Relaxed point defects in GeSn2PbTe4 (R3m)

Each is one defect in a periodic cell, named by the atoms that it adds and removes. Nearby atoms may have rearranged, and its site needn't be the most stable one. Unless it was free, the lattice is the bulk crystal's, which may come from another functional.

One interstitial Sn atom (Ge7Pb7Sn15Te28, charge -4), relaxed in r2SCAN+rVV10:
57
Lattice="-11.0445 -3.8259 0 -8.8356 7.6518 0 -2.2089 -1.2753 -14.7261" pbc="T T T"
Te -8.781 -2.384 -13.253
Te -19.864 1.339 -13.301
Te -15.602 1.323 -13.319
Te -13.147 -2.419 -13.216
Te -6.612 1.296 -13.18
Te -13.199 5.213 -13.17
Te -11.138 1.421 -13.069
Sn -10.975 -3.787 -11.438
Sn -17.641 -0.028 -11.441
Sn -8.829 -0.037 -11.413
Sn -13.387 0.055 -11.428
Sn -4.311 0.051 -11.41
Sn -15.473 3.78 -11.381
Sn -10.968 3.779 -11.256
Te -11.195 -1.123 -9.656
Te -6.521 -1.137 -9.739
Te -15.647 -1.112 -9.573
Te -17.662 2.646 -9.593
Te -10.994 6.552 -9.595
Te -8.818 2.521 -9.542
Te -13.238 2.593 -9.538
Pb -8.793 -2.385 -7.895
Pb -13.388 -2.425 -7.755
Pb -8.831 4.984 -7.598
Pb -13.274 5.128 -7.648
Pb -11.026 1.24 -7.462
Pb -15.393 1.29 -7.42
Pb -6.578 1.217 -7.341
Te -11.057 -3.653 -6.334
Te -15.601 4.073 -5.974
Te -11.114 3.913 -5.667
Te -4.289 -0.111 -5.616
Te -6.624 3.864 -5.635
Te -8.842 0.037 -5.476
Te -13.259 0.091 -5.498
Sn -4.39 2.372 -3.79
Sn -18.713 2.712 -3.837
Sn -6.498 -1.336 -3.693
Sn -13.133 2.518 -3.69
Sn -8.818 2.466 -3.701
Sn -10.646 6.282 -3.655
Sn -10.849 -2.055 -3.614
Sn -15.948 3.122 -2.864
Te -6.709 1.329 -1.897
Te -13.03 5.256 -1.911
Te -2.2 1.327 -1.779
Te -11.001 1.352 -1.767
Te -15.44 0.632 -1.673
Te -8.795 -2.059 -1.52
Te -8.829 5.04 -1.457
Ge -15.663 3.978 -0.25
Ge -4.128 -0.167 -0.164
Ge -13.204 -0.142 -0.065
Ge -11.015 3.625 -0.14
Ge -6.549 3.649 -0.065
Ge -8.775 0.185 0
Ge -8.81 7.449 -0.022

One interstitial Sn atom (Ge7Pb7Sn15Te28, charge -1, atomic moments summing to 0.5 μB), loosely relaxed in r2SCAN+rVV10:
57
Lattice="-11.0445 -3.8259 0 -8.8356 7.6518 0 -2.2089 -1.2753 -14.7261" pbc="T T T"
Te -13.289 -2.526 -13.375
Te -19.882 1.279 -13.394
Te -15.547 1.3 -13.372
Te -6.58 1.283 -13.394
Te -8.818 -2.496 -13.345
Te -11.041 1.39 -13.336
Te -13.261 5.166 -13.298
Sn -13.279 0.016 -11.59
Sn -11.068 -3.904 -11.513
Sn -8.836 -0.063 -11.526
Sn -15.432 3.677 -11.5
Sn -17.642 -0.132 -11.432
Sn -10.984 3.714 -11.351
Sn -4.397 -0.066 -11.348
Te -11.16 -1.21 -9.984
Te -17.792 2.528 -9.82
Te -15.466 -1.259 -9.7
Te -6.705 -1.109 -9.711
Te -13.184 2.55 -9.706
Te -8.846 2.607 -9.57
Te -11.069 6.481 -9.593
Sn -16.062 4.057 -7.82
Pb -15.343 1.069 -7.621
Pb -13.132 5.024 -7.555
Pb -13.209 -2.613 -7.459
Pb -10.961 1.145 -7.48
Pb -6.589 1.243 -7.52
Pb -8.784 5.046 -7.524
Pb -9.622 -1.934 -7.378
Te -4.408 0.048 -5.702
Te -6.558 3.98 -5.673
Te -13.218 0.135 -5.595
Te -11.015 3.854 -5.629
Te -11.089 -3.804 -5.506
Te -8.711 0.244 -5.425
Te -15.395 3.887 -5.027
Sn -4.391 2.455 -3.682
Sn -11.012 -1.335 -3.615
Sn -17.611 2.442 -3.631
Sn -13.142 2.445 -3.6
Sn -8.752 2.575 -3.555
Sn -11.047 6.232 -3.646
Sn -6.594 -1.269 -3.521
Te -15.431 1.295 -1.892
Te -2.22 1.312 -1.945
Te -8.87 -2.481 -1.846
Te -10.925 1.357 -1.817
Te -6.588 1.447 -1.846
Te -13.226 5.157 -1.841
Te -8.933 5.198 -1.811
Ge -13.202 -0.21 -0.205
Ge -8.86 -0.18 -0.156
Ge -15.457 3.613 -0.163
Ge -10.928 3.759 -0.179
Ge -4.333 -0.189 -0.131
Ge -6.491 3.696 -0.134
Ge -8.746 7.506 -0.109

One interstitial Sn atom (Ge7Pb7Sn15Te28, charge -3, atomic moments summing to 0.6 μB), relaxed in r2SCAN+rVV10:
57
Lattice="-11.0445 -3.8259 0 -8.8356 7.6518 0 -2.2089 -1.2753 -14.7261" pbc="T T T"
Ge -10.972 -1.211 -14.686
Te -8.787 -2.446 -13.268
Te -19.845 1.34 -13.292
Te -15.594 1.339 -13.305
Te -13.182 -2.463 -13.224
Te -6.626 1.298 -13.202
Te -13.207 5.178 -13.197
Te -11.132 1.367 -13.126
Sn -10.988 -3.817 -11.41
Sn -8.777 -0.056 -11.381
Sn -17.649 -0.029 -11.444
Sn -13.34 0.032 -11.416
Sn -4.336 0.01 -11.418
Sn -15.444 3.787 -11.34
Sn -10.968 3.763 -11.311
Te -11.194 -1.129 -9.651
Te -6.536 -1.136 -9.69
Te -15.641 -1.163 -9.625
Te -8.835 2.49 -9.583
Te -17.675 2.629 -9.598
Te -13.25 2.592 -9.564
Te -11.025 6.504 -9.627
Pb -13.389 -2.443 -7.782
Pb -8.803 -2.401 -7.828
Pb -8.819 4.958 -7.626
Pb -13.232 5.119 -7.587
Pb -15.411 1.244 -7.45
Pb -11.041 1.259 -7.447
Pb -6.598 1.282 -7.321
Te -11.08 -3.718 -6.358
Te -15.576 3.991 -5.99
Te -4.34 -0.06 -5.63
Te -11.099 3.908 -5.638
Te -6.673 3.963 -5.608
Te -13.264 0.065 -5.526
Te -8.865 0.054 -5.513
Sn -18.704 2.793 -3.851
Sn -6.486 -1.266 -3.711
Sn -4.399 2.417 -3.711
Sn -13.068 2.474 -3.697
Sn -8.817 2.473 -3.675
Sn -10.937 -1.947 -3.647
Sn -10.653 6.343 -3.618
Sn -15.934 3.294 -2.851
Te -6.704 1.312 -1.898
Te -13.047 5.289 -1.926
Te -11.02 1.345 -1.784
Te -2.241 1.345 -1.774
Te -15.425 0.746 -1.673
Te -8.891 -2.138 -1.574
Te -8.839 5.035 -1.52
Ge -4.151 -0.177 -0.138
Ge -13.221 -0.134 -0.065
Ge -10.965 3.634 -0.113
Ge -6.532 3.678 -0.08
Ge -15.446 3.956 -0.12
Ge -8.754 7.496 -0.023

One interstitial Ge atom (Ge8Pb7Sn14Te28, charge +2), loosely relaxed in r2SCAN+rVV10:
57
Lattice="-11.0445 -3.8259 0 -8.8356 7.6518 0 -2.2089 -1.2753 -14.7261" pbc="T T T"
Ge -8.804 2.476 -14.673
Te -13.284 -2.53 -13.337
Te -8.875 -2.504 -13.313
Te -19.94 1.28 -13.317
Te -15.475 1.282 -13.317
Te -11.07 1.335 -13.321
Te -6.651 1.377 -13.28
Te -13.25 5.146 -13.308
Sn -13.246 -0.117 -11.369
Sn -8.872 -0.029 -11.387
Sn -10.959 -3.862 -11.346
Sn -17.658 -0.05 -11.289
Sn -4.397 -0.012 -11.325
Sn -10.99 3.75 -11.317
Sn -15.408 3.804 -11.322
Te -11.094 -1.262 -9.703
Te -15.493 -1.238 -9.653
Te -6.69 -1.19 -9.659
Te -13.291 2.55 -9.672
Te -17.646 2.632 -9.661
Te -8.88 2.588 -9.612
Te -11.063 6.487 -9.646
Pb -13.256 5.057 -7.841
Pb -8.867 -2.481 -7.562
Pb -8.723 5.165 -7.572
Pb -15.473 1.247 -7.494
Pb -11.007 1.177 -7.501
Pb -6.646 1.288 -7.495
Pb -13.271 -2.596 -7.448
Te -10.991 3.851 -5.986
Te -4.483 0.055 -5.771
Te -15.534 3.885 -5.844
Te -11.108 -3.759 -5.623
Te -8.827 0.049 -5.611
Te -13.283 0.119 -5.62
Te -6.659 3.903 -5.642
Ge -13.142 4.876 -4.462
Sn -4.457 2.434 -3.687
Sn -17.619 2.528 -3.7
Sn -8.849 2.559 -3.699
Sn -11.013 -1.324 -3.646
Sn -13.277 2.233 -3.544
Sn -10.871 6.507 -3.52
Sn -6.742 -1.186 -3.436
Te -8.895 -2.483 -1.888
Te -15.506 1.323 -1.944
Te -11.087 1.344 -1.912
Te -2.269 1.34 -1.938
Te -6.715 1.393 -1.933
Te -8.826 5.185 -1.92
Te -13.346 5.224 -1.577
Ge -8.76 -0.158 -0.056
Ge -15.369 3.675 -0.092
Ge -11.036 3.764 -0.091
Ge -4.315 -0.067 -0.03
Ge -13.163 -0.036 -0.021
Ge -8.785 7.499 -0.049

One interstitial Ge atom (Ge8Pb7Sn14Te28, charge +4), relaxed in r2SCAN+rVV10:
57
Lattice="-11.0445 -3.8259 0 -8.8356 7.6518 0 -2.2089 -1.2753 -14.7261" pbc="T T T"
Ge -13.305 1.463 -14.56
Te -13.266 -2.542 -13.374
Te -19.871 1.338 -13.382
Te -6.681 1.348 -13.358
Te -13.295 5.382 -13.37
Te -8.85 -2.493 -13.349
Te -15.618 1.14 -13.258
Te -10.994 1.175 -13.336
Sn -11.01 -3.794 -11.304
Sn -8.806 -0.094 -11.26
Sn -15.435 3.8 -11.344
Sn -11.055 3.872 -11.336
Sn -17.734 0.004 -11.174
Sn -13.203 0.013 -11.206
Sn -4.36 0.164 -11.235
Te -15.52 -1.21 -9.567
Te -11.066 -1.241 -9.575
Te -6.62 -1.243 -9.639
Te -17.69 2.614 -9.632
Te -13.284 2.588 -9.631
Te -8.943 2.6 -9.631
Te -11.054 6.439 -9.643
Pb -8.764 -2.502 -7.501
Pb -6.67 1.322 -7.46
Pb -8.794 5.055 -7.48
Pb -13.197 5.177 -7.479
Pb -13.242 -2.492 -7.433
Pb -15.469 1.348 -7.408
Pb -11.098 1.29 -7.423
Te -11.043 -3.771 -5.703
Te -8.885 0.039 -5.653
Te -4.47 0.088 -5.695
Te -15.448 3.917 -5.675
Te -11.055 3.912 -5.683
Te -6.656 3.882 -5.669
Te -13.306 0.081 -5.648
Sn -11.045 6.456 -3.88
Sn -6.724 -1.056 -3.776
Sn -17.485 2.646 -3.766
Sn -11.055 -1.455 -3.704
Sn -13.232 2.582 -3.673
Sn -8.822 2.593 -3.677
Sn -4.404 2.57 -3.631
Te -8.816 5.263 -2.089
Te -8.833 -2.505 -1.995
Te -11.094 1.238 -2.002
Te -6.688 1.346 -1.963
Te -2.26 1.309 -1.973
Te -15.47 1.364 -1.952
Te -13.314 5.222 -1.976
Ge -11.044 5.001 -0.661
Ge -10.866 -3.683 -0.094
Ge -13.256 -0.255 -0.128
Ge -8.686 -0.112 -0.116
Ge -4.496 0.165 -0.068
Ge -15.421 3.742 -0.107
Ge -6.517 3.926 -0.135

One interstitial Ge atom (Ge8Pb7Sn14Te28, charge -2), relaxed in r2SCAN+rVV10:
57
Lattice="-11.0445 -3.8259 0 -8.8356 7.6518 0 -2.2089 -1.2753 -14.7261" pbc="T T T"
Te -13.245 -2.357 -13.394
Te -8.811 -2.391 -13.372
Te -11.075 1.156 -13.418
Te -19.855 1.298 -13.447
Te -13.383 5.144 -13.4
Te -15.493 1.366 -13.277
Te -6.673 1.383 -13.34
Sn -4.385 -0.099 -11.602
Sn -10.96 -3.973 -11.494
Sn -17.616 -0.078 -11.357
Sn -13.242 -0.09 -11.368
Sn -8.772 -0.092 -11.363
Sn -11.023 3.65 -11.435
Sn -15.465 3.774 -11.377
Ge -11.024 6.254 -10.901
Te -15.475 -1.234 -9.582
Te -11.086 -1.225 -9.594
Te -6.563 -1.152 -9.62
Te -8.901 2.737 -9.566
Te -13.274 2.753 -9.558
Te -17.766 2.633 -9.548
Te -11.059 6.401 -8.386
Pb -11.035 1.243 -7.565
Pb -8.823 -2.606 -7.467
Pb -15.442 1.235 -7.506
Pb -6.623 1.244 -7.519
Pb -8.635 4.948 -7.37
Pb -13.502 4.994 -7.366
Pb -13.248 -2.29 -7.319
Te -8.876 0.114 -5.689
Te -11.047 -3.677 -5.572
Te -4.483 0.144 -5.556
Te -13.244 0.324 -5.532
Te -11.124 3.92 -5.515
Te -6.464 3.863 -5.454
Te -15.649 3.838 -5.438
Sn -6.633 -1.313 -3.664
Sn -8.818 2.486 -3.723
Sn -4.371 2.484 -3.652
Sn -11.01 -1.357 -3.64
Sn -17.704 2.488 -3.616
Sn -13.239 2.584 -3.599
Sn -11.062 6.294 -3.648
Te -6.638 1.386 -1.963
Te -8.881 -2.489 -1.891
Te -11.064 1.374 -1.931
Te -8.936 5.121 -1.856
Te -13.317 5.26 -1.917
Te -15.532 1.331 -1.849
Te -2.155 1.384 -1.843
Ge -13.173 -0.133 -0.21
Ge -8.727 -0.054 -0.187
Ge -4.413 -0.108 -0.167
Ge -15.436 3.583 -0.173
Ge -6.536 3.683 -0.187
Ge -8.794 7.461 -0.238
Ge -10.937 3.573 -0.145

One interstitial Ge atom (Ge8Pb7Sn14Te28, charge -4), relaxed in r2SCAN+rVV10:
57
Lattice="-11.0445 -3.8259 0 -8.8356 7.6518 0 -2.2089 -1.2753 -14.7261" pbc="T T T"
Ge -10.957 6.062 -14.284
Te -11.099 1.228 -13.511
Te -13.707 5.151 -13.518
Te -8.987 -2.429 -13.37
Te -13.269 -2.295 -13.442
Te -19.539 1.171 -13.398
Te -6.706 1.369 -13.431
Te -15.434 1.36 -13.333
Ge -11.185 6.02 -11.741
Sn -4.566 -0.146 -11.614
Sn -11.024 -4.186 -11.403
Sn -13.202 -0.071 -11.354
Sn -8.82 -0.096 -11.422
Sn -10.814 3.439 -11.402
Sn -15.502 3.805 -11.446
Sn -17.549 -0.163 -11.342
Te -13.221 2.787 -9.67
Te -15.366 -1.272 -9.585
Te -11.049 -1.187 -9.636
Te -6.646 -1.198 -9.63
Te -17.672 2.549 -9.498
Te -8.694 2.657 -9.408
Te -2.187 -1.06 -8.886
Pb -15.448 1.222 -7.587
Pb -11.042 1.22 -7.566
Pb -8.817 -2.58 -7.516
Pb -6.549 1.226 -7.512
Pb -13.236 5.084 -7.464
Pb -8.778 5.109 -7.419
Pb -13.231 -2.41 -7.289
Te -8.845 0.123 -5.754
Te -15.547 3.905 -5.609
Te -6.525 3.92 -5.61
Te -11.084 3.965 -5.568
Te -11.028 -3.678 -5.532
Te -4.37 0.122 -5.495
Te -13.233 0.279 -5.525
Sn -6.774 -1.342 -3.719
Sn -17.705 2.535 -3.666
Sn -4.364 2.489 -3.674
Sn -13.264 2.584 -3.689
Sn -8.816 2.625 -3.722
Sn -11.025 -1.351 -3.633
Sn -11.041 6.303 -3.603
Te -11.082 1.423 -1.976
Te -6.698 1.41 -2.031
Te -13.373 5.278 -1.984
Te -8.867 -2.473 -1.896
Te -15.487 1.371 -1.94
Te -2.187 1.432 -1.893
Te -8.848 5.128 -1.907
Ge -13.22 -0.1 -0.25
Ge -4.709 -0.148 -0.256
Ge -8.872 0.007 -0.26
Ge -6.605 3.677 -0.308
Ge -15.325 3.555 -0.243
Ge -11.019 3.641 -0.24

One interstitial Ge atom (Ge8Pb7Sn14Te28, charge -1, atomic moments summing to 0.6 μB), relaxed in r2SCAN+rVV10:
57
Lattice="-11.0445 -3.8259 0 -8.8356 7.6518 0 -2.2089 -1.2753 -14.7261" pbc="T T T"
Te -13.281 -2.378 -13.395
Te -11.063 1.198 -13.398
Te -19.848 1.3 -13.44
Te -13.381 5.171 -13.387
Te -8.833 -2.39 -13.335
Te -15.487 1.359 -13.283
Te -6.67 1.382 -13.346
Sn -4.424 -0.058 -11.569
Sn -10.915 -3.967 -11.512
Sn -17.618 -0.075 -11.36
Sn -13.242 -0.103 -11.363
Sn -10.978 3.637 -11.45
Sn -15.457 3.769 -11.396
Sn -8.772 -0.089 -11.331
Ge -11.02 6.278 -10.959
Te -15.481 -1.198 -9.571
Te -11.084 -1.245 -9.607
Te -6.562 -1.162 -9.59
Te -17.76 2.645 -9.585
Te -13.249 2.72 -9.621
Te -8.893 2.749 -9.56
Te -11.083 6.413 -8.441
Pb -11.04 1.236 -7.556
Pb -8.831 -2.598 -7.468
Pb -15.444 1.245 -7.474
Pb -6.606 1.232 -7.505
Pb -13.458 4.91 -7.379
Pb -8.652 4.988 -7.372
Pb -13.255 -2.293 -7.314
Te -8.878 0.114 -5.687
Te -11.06 -3.666 -5.562
Te -4.481 0.126 -5.556
Te -13.258 0.315 -5.525
Te -11.085 3.907 -5.539
Te -6.485 3.868 -5.464
Te -15.652 3.87 -5.449
Sn -8.817 2.47 -3.71
Sn -4.402 2.468 -3.66
Sn -11.007 -1.346 -3.642
Sn -6.634 -1.324 -3.641
Sn -17.705 2.478 -3.614
Sn -13.23 2.577 -3.601
Sn -11.055 6.283 -3.646
Te -8.889 -2.472 -1.884
Te -15.513 1.346 -1.859
Te -11.067 1.378 -1.911
Te -6.653 1.373 -1.933
Te -2.172 1.377 -1.868
Te -8.923 5.134 -1.86
Te -13.313 5.248 -1.901
Ge -13.198 -0.144 -0.219
Ge -4.394 -0.116 -0.19
Ge -15.414 3.587 -0.176
Ge -6.517 3.689 -0.197
Ge -8.801 7.459 -0.223
Ge -8.773 -0.067 -0.143
Ge -10.953 3.583 -0.133

One interstitial Te atom (Ge7Pb7Sn14Te29, charge +2), loosely relaxed in r2SCAN+rVV10:
57
Lattice="-11.0445 -3.8259 0 -8.8356 7.6518 0 -2.2089 -1.2753 -14.7261" pbc="T T T"
Ge -6.508 -1.217 -14.717
Te -13.271 -2.494 -13.305
Te -8.891 -2.439 -13.324
Te -19.963 1.259 -13.273
Te -15.504 1.269 -13.286
Te -11.167 1.341 -13.338
Te -6.732 1.396 -13.278
Te -13.238 5.203 -13.334
Sn -10.977 -3.898 -11.437
Sn -8.88 -0.008 -11.409
Sn -15.396 3.855 -11.361
Sn -13.249 -0.105 -11.334
Sn -17.707 -0.03 -11.264
Sn -4.408 0.006 -11.336
Sn -11.063 3.714 -11.343
Te -11.099 -1.319 -9.724
Te -6.717 -1.154 -9.676
Te -17.638 2.695 -9.71
Te -11.092 6.468 -9.672
Te -15.531 -1.19 -9.591
Te -13.336 2.602 -9.628
Te -8.938 2.599 -9.597
Pb -13.315 5.089 -7.707
Pb -8.644 5.197 -7.66
Pb -13.35 -2.653 -7.563
Pb -11.032 1.033 -7.605
Pb -8.74 -2.509 -7.534
Pb -15.502 1.278 -7.479
Pb -6.633 1.301 -7.491
Te -10.935 3.79 -6.365
Te -11.042 -3.715 -5.756
Te -13.323 0.003 -5.71
Te -4.487 0.107 -5.707
Te -15.499 3.922 -5.738
Te -8.868 0.092 -5.615
Te -6.7 3.924 -5.631
Te -12.261 4.539 -3.897
Sn -10.937 -1.251 -3.653
Sn -4.551 2.423 -3.716
Sn -17.609 2.548 -3.708
Sn -8.922 2.584 -3.713
Sn -6.616 -1.367 -3.575
Sn -13.426 1.93 -3.562
Sn -10.535 6.82 -3.571
Te -6.805 1.391 -1.981
Te -8.882 -2.458 -1.898
Te -11.173 1.254 -1.851
Te -2.312 1.443 -1.892
Te -8.76 5.283 -1.892
Te -15.629 1.286 -1.838
Te -13.588 5.305 -1.433
Ge -8.806 -0.154 -0.093
Ge -6.658 3.62 -0.056
Ge -8.709 7.524 -0.063
Ge -13.086 -0.021 -0.021
Ge -15.457 3.573 -0.034
Ge -11.113 3.821 -0.034

One interstitial Te atom (Ge7Pb7Sn14Te29, charge +4), relaxed in r2SCAN+rVV10:
57
Lattice="-11.0445 -3.8259 0 -8.8356 7.6518 0 -2.2089 -1.2753 -14.7261" pbc="T T T"
Te -13.216 -2.34 -13.748
Te -13.292 5.13 -13.46
Te -8.819 -2.378 -13.403
Te -19.833 1.4 -13.352
Te -15.441 1.29 -13.348
Te -11.096 1.343 -13.306
Te -6.58 1.468 -13.324
Sn -5.025 -0.341 -11.736
Sn -10.567 -3.934 -11.644
Sn -8.88 -0.027 -11.368
Sn -15.415 3.69 -11.429
Sn -10.966 3.799 -11.359
Sn -17.621 -0.027 -11.254
Sn -13.235 0.118 -11.201
Te -13.39 -3.393 -11.028
Te -13.258 2.69 -9.65
Te -11.004 -1.164 -9.586
Te -6.671 -1.227 -9.607
Te -8.852 2.643 -9.628
Te -17.68 2.707 -9.567
Te -15.503 -1.055 -9.455
Te -11.082 6.131 -9.016
Pb -11.01 1.233 -7.479
Pb -6.573 1.272 -7.458
Pb -13.219 -2.635 -7.372
Pb -8.91 -2.55 -7.384
Pb -15.426 1.281 -7.444
Pb -8.678 4.945 -7.439
Pb -13.406 5.058 -7.282
Te -11.036 -3.798 -5.566
Te -13.263 0.119 -5.615
Te -8.842 0.131 -5.64
Te -4.41 0.089 -5.583
Te -11.049 3.945 -5.608
Te -15.631 3.926 -5.452
Te -6.507 3.874 -5.531
Sn -10.973 -1.375 -3.717
Sn -6.608 -1.344 -3.683
Sn -13.251 2.458 -3.702
Sn -8.819 2.545 -3.705
Sn -4.405 2.494 -3.668
Sn -17.675 2.436 -3.608
Sn -11.005 6.246 -3.648
Te -11.064 1.372 -1.982
Te -8.833 -2.484 -1.943
Te -15.481 1.338 -1.892
Te -6.633 1.391 -1.924
Te -2.199 1.362 -1.946
Te -13.263 5.187 -1.915
Te -8.825 5.166 -1.845
Ge -4.28 -0.186 -0.343
Ge -13.259 -0.106 -0.33
Ge -8.684 -0.069 -0.311
Ge -6.791 3.669 -0.311
Ge -10.88 -3.757 -0.199
Ge -11.045 3.52 -0.175
Ge -15.351 3.607 -0.182

One interstitial Te atom (Ge7Pb7Sn14Te29, charge -2), relaxed in r2SCAN+rVV10:
57
Lattice="-11.0445 -3.8259 0 -8.8356 7.6518 0 -2.2089 -1.2753 -14.7261" pbc="T T T"
Te -13.25 5.121 -13.66
Te -19.779 1.389 -13.54
Te -8.951 -2.393 -13.409
Te -13.305 -2.758 -13.348
Te -6.603 1.342 -13.342
Te -15.507 1.376 -13.292
Te -11.144 1.394 -13.31
Sn -15.573 3.906 -11.721
Sn -13.288 -0.222 -11.556
Sn -10.823 3.889 -11.645
Sn -17.676 -0.041 -11.408
Sn -8.808 0.046 -11.428
Sn -10.893 -3.879 -11.341
Sn -4.38 -0.554 -11.144
Te -13.213 4.068 -10.078
Te -15.641 -1.498 -9.842
Te -10.944 -1.317 -9.846
Te -17.496 2.644 -9.632
Te -9.039 2.686 -9.6
Te -6.863 -1.026 -9.402
Te -2.037 -0.886 -9.304
Te -13.297 1.214 -8.972
Pb -13.255 -2.05 -7.702
Pb -8.875 -2.559 -7.476
Pb -6.674 1.391 -7.496
Pb -8.774 5.144 -7.484
Pb -15.703 1.212 -7.302
Pb -10.864 1.297 -7.288
Pb -13.21 5.384 -7.295
Te -11.199 -3.65 -5.701
Te -4.379 0.415 -5.682
Te -15.459 3.918 -5.673
Te -11.036 3.953 -5.673
Te -8.707 0.011 -5.469
Te -13.308 0.185 -5.33
Te -6.827 3.865 -5.342
Sn -11.029 -1.269 -3.699
Sn -6.566 -1.233 -3.693
Sn -17.692 2.581 -3.725
Sn -11.007 6.386 -3.674
Sn -13.239 2.543 -3.59
Sn -8.879 2.494 -3.578
Sn -4.44 2.621 -3.604
Te -8.891 5.161 -1.977
Te -8.766 -2.408 -1.939
Te -11.144 1.288 -1.852
Te -6.741 1.333 -1.851
Te -15.533 1.45 -1.915
Te -2.234 1.354 -1.939
Te -13.24 5.239 -1.905
Ge -4.342 -0.086 -0.285
Ge -19.75 3.743 -0.274
Ge -15.425 3.805 -0.273
Ge -8.844 -0.08 -0.193
Ge -11.018 3.795 -0.216
Ge -13.111 -0.273 -0.11
Ge -6.486 3.737 -0.118

One interstitial Te atom (Ge7Pb7Sn14Te29, charge +1, atomic moments summing to 0.6 μB), relaxed in r2SCAN+rVV10:
57
Lattice="-11.0445 -3.8259 0 -8.8356 7.6518 0 -2.2089 -1.2753 -14.7261" pbc="T T T"
Ge -15.351 -1.302 -14.721
Te -13.281 -2.499 -13.298
Te -8.887 -2.435 -13.321
Te -19.957 1.244 -13.278
Te -15.506 1.335 -13.263
Te -11.172 1.327 -13.34
Te -6.722 1.394 -13.267
Te -13.237 5.208 -13.341
Sn -10.986 -3.908 -11.449
Sn -13.244 -0.104 -11.353
Sn -8.877 -0.011 -11.416
Sn -11.067 3.713 -11.351
Sn -15.406 3.854 -11.383
Sn -17.694 -0.032 -11.269
Sn -4.411 -0.013 -11.346
Te -11.105 -1.335 -9.729
Te -6.716 -1.141 -9.673
Te -17.636 2.705 -9.713
Te -11.091 6.429 -9.701
Te -15.524 -1.193 -9.586
Te -13.339 2.606 -9.624
Te -8.923 2.607 -9.623
Pb -13.328 5.097 -7.705
Pb -8.632 5.19 -7.658
Pb -13.332 -2.673 -7.582
Pb -11.016 1.01 -7.626
Pb -8.752 -2.512 -7.517
Pb -15.493 1.264 -7.473
Pb -6.63 1.297 -7.471
Te -10.941 3.77 -6.403
Te -11.041 -3.733 -5.782
Te -13.298 -0.041 -5.761
Te -4.483 0.105 -5.684
Te -15.491 3.914 -5.726
Te -8.873 0.097 -5.596
Te -6.695 3.926 -5.621
Te -12.222 4.553 -3.938
Sn -4.536 2.44 -3.697
Sn -17.612 2.542 -3.68
Sn -8.943 2.574 -3.679
Sn -6.609 -1.368 -3.599
Sn -10.964 -1.261 -3.631
Sn -13.432 1.94 -3.583
Sn -10.56 6.862 -3.537
Te -6.801 1.381 -1.98
Te -8.879 -2.449 -1.902
Te -8.766 5.269 -1.886
Te -15.654 1.279 -1.793
Te -11.166 1.253 -1.841
Te -2.322 1.548 -1.817
Te -13.563 5.305 -1.46
Ge -8.811 -0.134 -0.091
Ge -6.637 3.646 -0.069
Ge -8.707 7.512 -0.071
Ge -4.309 0.052 0
Ge -15.448 3.6 -0.04
Ge -11.127 3.8 -0.036

One interstitial Te atom (Ge7Pb7Sn14Te29, charge +3, atomic moments summing to 0.7 μB), relaxed in r2SCAN+rVV10:
57
Lattice="-11.0445 -3.8259 0 -8.8356 7.6518 0 -2.2089 -1.2753 -14.7261" pbc="T T T"
Te -13.224 -2.32 -13.764
Te -13.319 5.126 -13.453
Te -8.805 -2.371 -13.39
Te -19.822 1.427 -13.359
Te -15.446 1.296 -13.329
Te -11.094 1.359 -13.293
Te -6.607 1.482 -13.339
Sn -5.077 -0.328 -11.73
Sn -10.543 -3.919 -11.615
Sn -15.401 3.679 -11.42
Sn -17.615 -0.023 -11.256
Sn -8.9 0.004 -11.333
Sn -10.965 3.809 -11.344
Sn -13.247 0.004 -11.164
Te -13.398 -3.543 -11.132
Te -13.247 2.649 -9.671
Te -6.702 -1.217 -9.569
Te -8.838 2.653 -9.624
Te -10.995 -1.121 -9.53
Te -17.663 2.685 -9.549
Te -15.531 -1.063 -9.428
Te -11.044 6.111 -8.979
Pb -10.997 1.257 -7.488
Pb -6.585 1.272 -7.453
Pb -13.223 -2.662 -7.449
Pb -8.887 -2.564 -7.398
Pb -15.426 1.284 -7.44
Pb -8.676 4.951 -7.414
Pb -13.401 5.037 -7.328
Te -11.044 -3.778 -5.58
Te -13.241 0.108 -5.625
Te -8.846 0.131 -5.626
Te -4.407 0.093 -5.595
Te -11.063 3.947 -5.601
Te -6.496 3.888 -5.515
Te -15.62 3.935 -5.443
Sn -10.981 -1.359 -3.717
Sn -6.593 -1.347 -3.691
Sn -13.244 2.449 -3.719
Sn -4.4 2.504 -3.684
Sn -8.826 2.552 -3.7
Sn -11.009 6.257 -3.681
Sn -17.672 2.456 -3.605
Te -11.063 1.377 -1.975
Te -2.199 1.358 -1.957
Te -8.832 -2.468 -1.938
Te -15.482 1.345 -1.889
Te -6.637 1.407 -1.938
Te -13.251 5.177 -1.926
Te -8.836 5.18 -1.847
Ge -4.274 -0.184 -0.36
Ge -13.285 -0.105 -0.342
Ge -8.668 -0.063 -0.296
Ge -6.793 3.672 -0.298
Ge -10.867 -3.747 -0.22
Ge -11.054 3.532 -0.161
Ge -15.348 3.615 -0.18
